Relaxed structures: AgZnGaS3

In AgZnGaS3, a fraction x of the Ga atoms was replaced by In. Every composition used one cell of 12 atoms with 2 of these sites, and the atoms and the lattice relaxed.

AgZnGaS3 (P1), relaxed in r2SCAN (VASP):
12
Lattice="5.6601 3.652 0.0148 4.3788 -0.6859 -5.0864 -3.4338 2.9431 -5.1002" pbc="T T T"
Ag 0.95 2.255 -10.17
S 5.438 5.568 -7.931
Ga -0.054 3.946 -6.787
Ga 6.683 3.957 -6.772
S 3.152 0.929 -6.609
S 2.076 4.569 -6.608
Ag 3.307 2.952 -5.069
S -1.023 3.655 -4.742
S 5.713 3.667 -4.727
Zn -0.069 1.957 -3.47
Zn 6.667 1.969 -3.456
S 2.136 2.613 -2.845

AgZnGaS3 (started in P1), relaxed in PBEsol (GPAW) (doubtful: it relaxed to a cell whose proportions differ from the given one's by over 8%):
{"group": "Cm", "cell": {"a": 12.853, "b": 3.801, "c": 5.603, "beta": 115.7}, "sites": [["Ag", "2a", 0.4999, 0.5, 0.9991], ["Ga", "2a", 0.336, 0, 0.3329], ["S", "2a", 0.0027, 0.5, 0.2919], ["S", "2a", 0.1779, 0, 0.9268], ["S", "2a", 0.3242, 0.5, 0.5682], ["Zn", "2a", 0.1669, 0.5, 0.6806]]}

AgZnGaS3 (P1), relaxed in LDA (VASP):
12
Lattice="5.5537 3.5977 -0.0034 4.3156 -0.6804 -4.9862 -3.3654 2.9184 -4.9834" pbc="T T T"
Ag 0.951 2.239 -9.962
S 5.364 5.498 -7.814
Ga -0.041 3.901 -6.644
Ga 6.577 3.901 -6.647
S 3.137 0.928 -6.439
S 2.073 4.526 -6.439
Ag 3.252 2.918 -4.979
S -1.032 3.608 -4.63
S 5.586 3.607 -4.633
Zn -0.064 1.938 -3.393
Zn 6.553 1.937 -3.396
S 2.112 2.58 -2.828

AgZnGaS3 (P1), relaxed in vdW-DF2 (VASP):
12
Lattice="5.8648 3.7886 0.0267 4.5304 -0.7168 -5.2674 -3.5697 3.0555 -5.2937" pbc="T T T"
S 5.619 5.772 -8.2
Ga -0.068 4.091 -7.032
Ga 6.914 4.099 -7.005
S 3.246 0.96 -6.856
S 2.129 4.74 -6.856
Ag -3.563 3.058 -5.292
Ag 3.42 3.066 -5.266
S -1.058 3.796 -4.911
S 5.924 3.805 -4.885
Zn -0.085 2.028 -3.596
Zn 6.897 2.037 -3.57
S 2.207 2.708 -2.933

Ag2Zn2InGaS6 (P1), relaxed in PBEsol (GPAW) (doubtful: it relaxed to a cell whose proportions differ from the given one's by over 8%):
12
Lattice="5.6962 3.6984 -0.023 4.4485 -0.7068 -5.0923 -3.4484 3.0216 -5.0701" pbc="T T T"
S 5.534 5.574 -8.047
In -0.01 4.04 -6.781
Ga 6.735 3.998 -6.799
S 3.201 0.949 -6.566
S 2.289 4.713 -6.533
Ag 4.42 -0.656 -5.119
Ag 3.408 2.977 -5.101
S 5.77 3.71 -4.711
S -1.123 3.714 -4.615
Zn 6.754 1.985 -3.474
Zn -0.112 1.989 -3.44
S 2.099 2.729 -2.962

Ag2Zn2InGaS6 (P1), relaxed in LDA (VASP):
12
Lattice="5.633 3.6575 -0.0262 4.4028 -0.6998 -5.0326 -3.4094 2.9918 -5.0075" pbc="T T T"
S 5.484 5.504 -7.955
In -0.004 4 -6.702
Ga 6.662 3.954 -6.721
S 3.156 0.937 -6.485
S 2.28 4.667 -6.447
Ag 4.37 -0.643 -5.06
Ag 3.374 2.939 -5.038
S 5.708 3.668 -4.666
S -1.119 3.674 -4.557
Zn -0.111 1.967 -3.397
Zn 6.686 1.965 -3.437
S 2.074 2.711 -2.93

Ag2Zn2InGaS6 (P1), relaxed in vdW-DF2 (VASP):
12
Lattice="5.9541 3.8547 0.0024 4.6254 -0.7352 -5.3186 -3.6164 3.1313 -5.3209" pbc="T T T"
S 5.757 5.782 -8.352
In -0.034 4.191 -7.099
Ga 7.012 4.159 -7.087
S 3.271 0.965 -6.906
S 2.339 4.892 -6.871
Ag 4.61 -0.677 -5.354
Ag 3.549 3.101 -5.336
S 6.059 3.873 -4.923
S -1.145 3.867 -4.839
Zn -0.139 2.064 -3.601
Zn 7.05 2.066 -3.606
S 2.17 2.845 -3.034

AgZnInS3 (P1), relaxed in r2SCAN (VASP):
12
Lattice="5.8237 3.7842 -0.0222 4.5448 -0.7198 -5.1983 -3.5236 3.087 -5.1776" pbc="T T T"
S 5.577 5.776 -8.262
In -0.049 4.114 -6.924
In 6.897 4.103 -6.946
S 3.391 1.003 -6.692
S 2.269 4.798 -6.693
Ag 3.473 3.091 -5.239
S -1.091 3.806 -4.696
S 5.855 3.795 -4.717
Zn -0.096 2.037 -3.499
Zn 6.85 2.026 -3.52
S 2.154 2.7 -3.063
Ag 0.051 0.015 -0.04

AgZnInS3 (started in P1), relaxed in PBEsol (GPAW) (doubtful: it relaxed to a cell whose proportions differ from the given one's by over 8%):
{"group": "Cm", "cell": {"a": 13.179, "b": 3.937, "c": 5.681, "beta": 115.48}, "sites": [["Ag", "2a", 0.0046, 0, 0.0085], ["In", "2a", 0.3351, 0, 0.3341], ["S", "2a", 0.0086, 0.5, 0.2834], ["S", "2a", 0.1703, 0, 0.9043], ["S", "2a", 0.3253, 0.5, 0.5942], ["Zn", "2a", 0.1637, 0.5, 0.6748]]}

AgZnInS3 (P1), relaxed in LDA (VASP):
12
Lattice="5.7039 3.72 -0.0365 4.4684 -0.7136 -5.0983 -3.448 3.0501 -5.0622" pbc="T T T"
S 5.488 5.691 -8.143
In 6.773 4.036 -6.814
In -0.037 4.058 -6.778
S 3.369 0.996 -6.526
S 2.263 4.738 -6.526
Ag 3.399 3.039 -5.142
S -1.101 3.744 -4.585
S 5.71 3.722 -4.622
Zn 6.725 1.988 -3.464
Zn -0.085 2.01 -3.427
S 2.126 2.663 -3.045
Ag 0.037 0.011 -0.044

AgZnInS3 (P1), relaxed in vdW-DF2 (VASP):
12
Lattice="6.0346 3.9223 -0.0116 4.7014 -0.7494 -5.3857 -3.6589 3.1959 -5.3737" pbc="T T T"
S 5.767 5.982 -8.539
In 7.135 4.248 -7.188
In -0.063 4.259 -7.176
S 3.493 1.032 -6.949
S 2.33 4.966 -6.949
Ag 3.592 3.2 -5.439
S -1.126 3.944 -4.869
S 6.071 3.932 -4.881
Zn -0.103 2.107 -3.625
Zn 7.094 2.095 -3.636
S 2.228 2.798 -3.153
Ag 0.054 0.016 -0.054
